Relaxed surfaces of OSe19Ra27In24Rb (Cm)

Miller indices refer to the conventional cell with roughly a = 9.8 Å, b = 9.8 Å, c = 54.7 Å, beta = 89.9°. A slab's termination, or an adsorbate's site, needn't be the most stable one. Unless it was free, the lattice is the bulk crystal's, which may come from another functional.

A (001) slab (24 In, 1 O, 27 Ra, 1 Rb and 19 Se atoms), relaxed in RPBE with the first 64 atoms held:
72
Lattice="7.0892 0 0 -0.0117 7.0892 0 0 0 69.224" pbc="T T F"
Rb 0.086 6.992 6.571
Ra 3.646 3.437 7.054
In 0.102 3.455 7.98
In 3.622 6.982 7.98
In 5.453 1.633 9.893
In 1.854 1.652 9.905
In 1.871 5.209 9.93
In 5.429 5.232 9.905
In 3.677 3.407 11.641
In 0.11 6.967 11.671
Ra 0.119 3.427 13.099
Ra 3.651 6.965 13.099
In 3.646 3.437 14.612
In 0.089 6.989 14.635
In 1.89 5.191 16.349
In 1.959 1.591 16.354
In 5.432 1.655 16.357
In 5.49 5.127 16.354
In 0.2 3.342 18.079
In 3.735 6.884 18.079
Ra 3.723 3.361 19.574
Ra 0.171 6.907 19.57
In 0.171 3.369 21.051
In 3.709 6.912 21.051
In 1.95 1.591 22.765
In 5.505 1.582 22.765
In 1.954 5.127 22.766
In 5.489 5.137 22.765
In 3.732 3.352 24.69
In 0.181 6.897 24.69
Ra 0.185 3.354 25.65
Ra 3.724 6.899 25.65
Se 0.185 3.354 29.078
Ra 3.729 3.354 29.076
Ra 0.179 6.899 29.076
Se 3.724 6.899 29.078
Ra 0.185 3.354 32.524
Se 3.729 3.354 32.479
Se 0.179 6.899 32.48
Ra 3.723 6.899 32.524
Se 0.185 3.354 35.945
Se 3.723 6.899 35.945
Ra 3.729 3.354 35.97
Ra 0.179 6.899 35.97
Ra 0.185 3.354 39.419
Se 3.729 3.354 39.388
Se 0.179 6.899 39.389
Ra 3.724 6.899 39.419
Se 0.185 3.354 42.838
Se 3.724 6.899 42.838
Ra 3.729 3.354 42.865
Ra 0.179 6.898 42.868
Ra 0.185 3.353 46.315
Se 3.729 3.354 46.284
Se 0.18 6.897 46.287
Ra 3.725 6.899 46.315
Se 0.183 3.351 49.735
Se 3.727 6.901 49.735
Ra 3.728 3.355 49.752
Ra 0.182 6.896 49.777
Ra 0.18 3.351 53.205
Se 3.723 3.361 53.172
Se 0.191 6.887 53.189
Ra 3.727 6.904 53.205
Se 0.149 3.323 56.639
Ra 3.708 3.376 56.643
Se 3.755 6.935 56.639
Ra 0.182 6.896 56.776
O 0.785 6.294 59.284
Ra 0.155 3.972 59.865
Ra 3.106 6.927 59.865
Se 3.619 3.465 60.091

A (001) slab with H added as an adsorbate (1 H, 24 In, 1 O, 27 Ra, 1 Rb and 19 Se atoms), relaxed in RPBE with the first 64 atoms held:
73
Lattice="7.0892 0 0 -0.0117 7.0892 0 0 0 69.224" pbc="T T F"
Se 3.638 3.445 6.66
Ra 0.171 3.951 6.857
Ra 3.127 6.912 6.857
O 0.793 6.286 7.41
Ra 0.176 6.901 9.897
Se 0.153 3.328 10.088
Ra 3.71 3.374 10.134
Se 3.749 6.931 10.088
Ra 0.18 3.351 13.519
Se 0.191 6.887 13.535
Ra 3.727 6.904 13.519
Se 3.723 3.361 13.552
Ra 0.182 6.896 16.947
Se 0.183 3.351 16.989
Ra 3.728 3.355 16.972
Se 3.727 6.901 16.989
Ra 0.185 3.353 20.409
Se 3.729 3.354 20.44
Se 0.18 6.897 20.437
Ra 3.725 6.899 20.409
Se 0.185 3.354 23.886
Ra 3.729 3.354 23.859
Ra 0.179 6.898 23.856
Se 3.724 6.899 23.886
Ra 0.185 3.354 27.305
Se 3.729 3.354 27.336
Se 0.179 6.899 27.335
Ra 3.724 6.899 27.305
Se 0.185 3.354 30.779
Ra 3.729 3.354 30.754
Ra 0.179 6.899 30.754
Se 3.723 6.899 30.779
Ra 0.185 3.354 34.2
Se 3.729 3.354 34.245
Se 0.179 6.899 34.244
Ra 3.723 6.899 34.2
Se 0.185 3.354 37.646
Ra 3.729 3.354 37.648
Ra 0.179 6.899 37.648
Se 3.724 6.899 37.646
Ra 0.185 3.354 41.074
Ra 3.724 6.899 41.074
In 3.732 3.352 42.034
In 0.181 6.897 42.034
In 1.95 1.591 43.959
In 5.505 1.582 43.959
In 1.954 5.127 43.958
In 5.489 5.137 43.959
In 0.171 3.369 45.673
In 3.709 6.912 45.673
Ra 3.723 3.361 47.15
Ra 0.171 6.907 47.154
In 0.2 3.342 48.645
In 3.735 6.884 48.645
In 1.959 1.591 50.37
In 5.432 1.655 50.367
In 5.49 5.127 50.37
In 1.89 5.191 50.375
In 3.646 3.437 52.112
In 0.089 6.989 52.089
Ra 0.119 3.427 53.625
Ra 3.651 6.965 53.625
In 3.677 3.407 55.082
In 0.11 6.967 55.053
In 1.772 1.741 56.81
In 5.578 1.745 56.813
In 1.8 5.157 56.771
In 5.538 5.155 56.779
In 3.668 7.012 58.271
In 0.132 3.482 58.824
Ra 3.673 3.566 59.573
Rb 0.11 7.014 60.013
H 3.687 6.592 60.155

A (001) slab with H added as an adsorbate (1 H, 24 In, 1 O, 27 Ra, 1 Rb and 19 Se atoms), relaxed in RPBE with the first 64 atoms held:
73
Lattice="7.0892 0 0 -0.0117 7.0892 0 0 0 69.224" pbc="T T F"
Se 3.638 3.445 6.66
Ra 0.171 3.951 6.857
Ra 3.127 6.912 6.857
O 0.793 6.286 7.41
Ra 0.176 6.901 9.897
Se 0.153 3.328 10.088
Ra 3.71 3.374 10.134
Se 3.749 6.931 10.088
Ra 0.18 3.351 13.519
Se 0.191 6.887 13.535
Ra 3.727 6.904 13.519
Se 3.723 3.361 13.552
Ra 0.182 6.896 16.947
Se 0.183 3.351 16.989
Ra 3.728 3.355 16.972
Se 3.727 6.901 16.989
Ra 0.185 3.353 20.409
Se 3.729 3.354 20.44
Se 0.18 6.897 20.437
Ra 3.725 6.899 20.409
Se 0.185 3.354 23.886
Ra 3.729 3.354 23.859
Ra 0.179 6.898 23.856
Se 3.724 6.899 23.886
Ra 0.185 3.354 27.305
Se 3.729 3.354 27.336
Se 0.179 6.899 27.335
Ra 3.724 6.899 27.305
Se 0.185 3.354 30.779
Ra 3.729 3.354 30.754
Ra 0.179 6.899 30.754
Se 3.723 6.899 30.779
Ra 0.185 3.354 34.2
Se 3.729 3.354 34.245
Se 0.179 6.899 34.244
Ra 3.723 6.899 34.2
Se 0.185 3.354 37.646
Ra 3.729 3.354 37.648
Ra 0.179 6.899 37.648
Se 3.724 6.899 37.646
Ra 0.185 3.354 41.074
Ra 3.724 6.899 41.074
In 3.732 3.352 42.034
In 0.181 6.897 42.034
In 1.95 1.591 43.959
In 5.505 1.582 43.959
In 1.954 5.127 43.958
In 5.489 5.137 43.959
In 0.171 3.369 45.673
In 3.709 6.912 45.673
Ra 3.723 3.361 47.15
Ra 0.171 6.907 47.154
In 0.2 3.342 48.645
In 3.735 6.884 48.645
In 1.959 1.591 50.37
In 5.432 1.655 50.367
In 5.49 5.127 50.37
In 1.89 5.191 50.375
In 3.646 3.437 52.112
In 0.089 6.989 52.089
Ra 0.119 3.427 53.625
Ra 3.651 6.965 53.625
In 3.677 3.407 55.082
In 0.11 6.967 55.053
In 1.881 5.2 56.756
In 5.441 1.646 56.915
In 1.823 1.703 56.857
In 5.377 5.263 56.857
In 0.139 3.608 58.747
In 3.469 6.944 58.747
Ra 3.734 3.349 59.987
Rb 6.821 0.268 60.803
H 4.986 2.1 61.794

A (001) slab with H added as an adsorbate (1 H, 24 In, 1 O, 27 Ra, 1 Rb and 19 Se atoms), relaxed in RPBE with the first 64 atoms held:
73
Lattice="7.0892 0 0 -0.0117 7.0892 0 0 0 69.224" pbc="T T F"
Rb 0.086 6.992 6.571
Ra 3.646 3.437 7.054
In 0.102 3.455 7.98
In 3.622 6.982 7.98
In 5.453 1.633 9.893
In 1.854 1.652 9.905
In 1.871 5.209 9.93
In 5.429 5.232 9.905
In 3.677 3.407 11.641
In 0.11 6.967 11.671
Ra 0.119 3.427 13.099
Ra 3.651 6.965 13.099
In 3.646 3.437 14.612
In 0.089 6.989 14.635
In 1.89 5.191 16.349
In 1.959 1.591 16.354
In 5.432 1.655 16.357
In 5.49 5.127 16.354
In 0.2 3.342 18.079
In 3.735 6.884 18.079
Ra 3.723 3.361 19.574
Ra 0.171 6.907 19.57
In 0.171 3.369 21.051
In 3.709 6.912 21.051
In 1.95 1.591 22.765
In 5.505 1.582 22.765
In 1.954 5.127 22.766
In 5.489 5.137 22.765
In 3.732 3.352 24.69
In 0.181 6.897 24.69
Ra 0.185 3.354 25.65
Ra 3.724 6.899 25.65
Se 0.185 3.354 29.078
Ra 3.729 3.354 29.076
Ra 0.179 6.899 29.076
Se 3.724 6.899 29.078
Ra 0.185 3.354 32.524
Se 3.729 3.354 32.479
Se 0.179 6.899 32.48
Ra 3.723 6.899 32.524
Se 0.185 3.354 35.945
Se 3.723 6.899 35.945
Ra 3.729 3.354 35.97
Ra 0.179 6.899 35.97
Ra 0.185 3.354 39.419
Se 3.729 3.354 39.388
Se 0.179 6.899 39.389
Ra 3.724 6.899 39.419
Se 0.185 3.354 42.838
Se 3.724 6.899 42.838
Ra 3.729 3.354 42.865
Ra 0.179 6.898 42.868
Ra 0.185 3.353 46.315
Se 3.729 3.354 46.284
Se 0.18 6.897 46.287
Ra 3.725 6.899 46.315
Se 0.183 3.351 49.735
Se 3.727 6.901 49.735
Ra 3.728 3.355 49.752
Ra 0.182 6.896 49.777
Ra 0.18 3.351 53.205
Se 3.723 3.361 53.172
Se 0.191 6.887 53.189
Ra 3.727 6.904 53.205
Se 0.159 3.345 56.666
Ra 3.722 3.362 56.662
Ra 0.187 6.89 56.665
Se 3.732 6.924 56.666
O 0.788 6.291 59.398
Se 3.65 3.433 60.04
Ra 0.088 3.716 60.001
H 0.22 6.858 59.965
Ra 3.362 6.995 60.001

A (001) slab (24 In, 1 O, 27 Ra, 1 Rb and 19 Se atoms), relaxed in RPBE with the first 64 atoms held:
72
Lattice="7.0892 0 0 -0.0117 7.0892 0 0 0 69.224" pbc="T T F"
Se 3.638 3.445 6.66
Ra 0.171 3.951 6.857
Ra 3.127 6.912 6.857
O 0.793 6.286 7.41
Ra 0.176 6.901 9.897
Se 0.153 3.328 10.088
Ra 3.71 3.374 10.134
Se 3.749 6.931 10.088
Ra 0.18 3.351 13.519
Se 0.191 6.887 13.535
Ra 3.727 6.904 13.519
Se 3.723 3.361 13.552
Ra 0.182 6.896 16.947
Se 0.183 3.351 16.989
Ra 3.728 3.355 16.972
Se 3.727 6.901 16.989
Ra 0.185 3.353 20.409
Se 3.729 3.354 20.44
Se 0.18 6.897 20.437
Ra 3.725 6.899 20.409
Se 0.185 3.354 23.886
Ra 3.729 3.354 23.859
Ra 0.179 6.898 23.856
Se 3.724 6.899 23.886
Ra 0.185 3.354 27.305
Se 3.729 3.354 27.336
Se 0.179 6.899 27.335
Ra 3.724 6.899 27.305
Se 0.185 3.354 30.779
Ra 3.729 3.354 30.754
Ra 0.179 6.899 30.754
Se 3.723 6.899 30.779
Ra 0.185 3.354 34.2
Se 3.729 3.354 34.245
Se 0.179 6.899 34.244
Ra 3.723 6.899 34.2
Se 0.185 3.354 37.646
Ra 3.729 3.354 37.648
Ra 0.179 6.899 37.648
Se 3.724 6.899 37.646
Ra 0.185 3.354 41.074
Ra 3.724 6.899 41.074
In 3.732 3.352 42.034
In 0.181 6.897 42.034
In 1.95 1.591 43.959
In 5.505 1.582 43.959
In 1.954 5.127 43.958
In 5.489 5.137 43.959
In 0.171 3.369 45.673
In 3.709 6.912 45.673
Ra 3.723 3.361 47.15
Ra 0.171 6.907 47.154
In 0.2 3.342 48.645
In 3.735 6.884 48.645
In 1.959 1.591 50.37
In 5.432 1.655 50.367
In 5.49 5.127 50.37
In 1.89 5.191 50.375
In 3.646 3.437 52.112
In 0.089 6.989 52.089
Ra 0.119 3.427 53.625
Ra 3.651 6.965 53.625
In 3.677 3.407 55.082
In 0.11 6.967 55.053
In 1.867 1.642 56.804
In 5.463 1.634 56.809
In 1.875 5.212 56.791
In 5.444 5.22 56.803
In 0.116 3.444 58.712
In 3.646 6.977 58.706
Ra 3.66 3.432 59.613
Rb 0.104 6.986 60.111
